Relaxed crystal structures

GdB3O6 (C2/c), relaxed in PBE:
{"group": "C2/c", "cell": {"a": 9.853, "b": 8.189, "c": 6.304, "beta": 127.05}, "sites": [["Gd", "4e", 0, 0.2133, 0.25], ["B", "4e", 0, 0.7731, 0.25], ["B", "8f", 0.231, 0.4345, 0.0936], ["O", "8f", 0.1006, 0.321, -0.004], ["O", "8f", 0.1022, 0.1197, 0.7045], ["O", "8f", 0.211, 0.4093, 0.5163]]}

GdPaO4 (I41/amd), relaxed in PBE:
{"group": "I4_1/amd", "origin": 2, "cell": {"a": 5.439, "c": 10.809}, "sites": [["Gd", "4a", 0, 0.75, 0.125], ["Pa", "4b", 0, 0.25, 0.375], ["O", "16f", 0.2642, 0, 0]]}

Gd2Hf3O9 (P1), relaxed in PBE:
{"group": "P1", "cell": {"a": 6.258, "b": 6.429, "c": 5.303, "alpha": 65.81, "beta": 66.94, "gamma": 79.31}, "sites": [["Gd", "1a", 0.322, 0.892, 0.153], ["Gd", "1a", 0.4942, 0.4794, 0.7455], ["Hf", "1a", 0.668, 0.0848, 0.3896], ["Hf", "1a", 0.8969, 0.6523, 0.9229], ["Hf", "1a", 0.0945, 0.3201, 0.4901], ["O", "1a", 0.9833, 0.0005, 0.5319], ["O", "1a", 0.1576, 0.6144, 0.0912], ["O", "1a", 0.8423, 0.3277, 0.9007], ["O", "1a", 0.6823, 0.8417, 0.2163], ["O", "1a", 0.3597, 0.1604, 0.7014], ["O", "1a", 0.189, 0.5872, 0.5812], ["O", "1a", 0.7778, 0.3912, 0.3673], ["O", "1a", 0.6104, 0.7712, 0.7861], ["O", "1a", 0.394, 0.2122, 0.2015]]}

GdSc2O4 (Cmcm), relaxed in PBE:
{"group": "Cmcm", "cell": {"a": 3.169, "b": 10.406, "c": 10.427}, "sites": [["Gd", "4c", 0, 0.3812, 0.25], ["Sc", "8f", 0, 0.1296, 0.068], ["O", "4c", 0, 0.045, 0.25], ["O", "4b", 0, 0.5, 0], ["O", "8f", 0, 0.2286, 0.6125]]}

GdPaO4 (P4/mmm), relaxed in PBE:
{"group": "P4/mmm", "cell": {"a": 3.826, "c": 5.456}, "sites": [["Pa", "1a", 0, 0, 0], ["Gd", "1d", 0.5, 0.5, 0.5], ["O", "4i", 0, 0.5, 0.2365]]}

GdUO4 (I41/amd), relaxed in PBE:
{"group": "I4_1/amd", "origin": 2, "cell": {"a": 5.409, "c": 10.735}, "sites": [["Gd", "4a", 0, 0.75, 0.125], ["U", "4b", 0, 0.25, 0.375], ["O", "16f", 0.2654, 0, 0]]}

GdPaO4 (R-3m), relaxed in PBE:
{"group": "R-3m", "cell": {"a": 3.891, "c": 18.47}, "sites": [["Pa", "3a", 0, 0, 0], ["Gd", "3b", 0, 0, 0.5], ["O", "6c", 0, 0, 0.118], ["O", "6c", 0, 0, 0.3683]]}
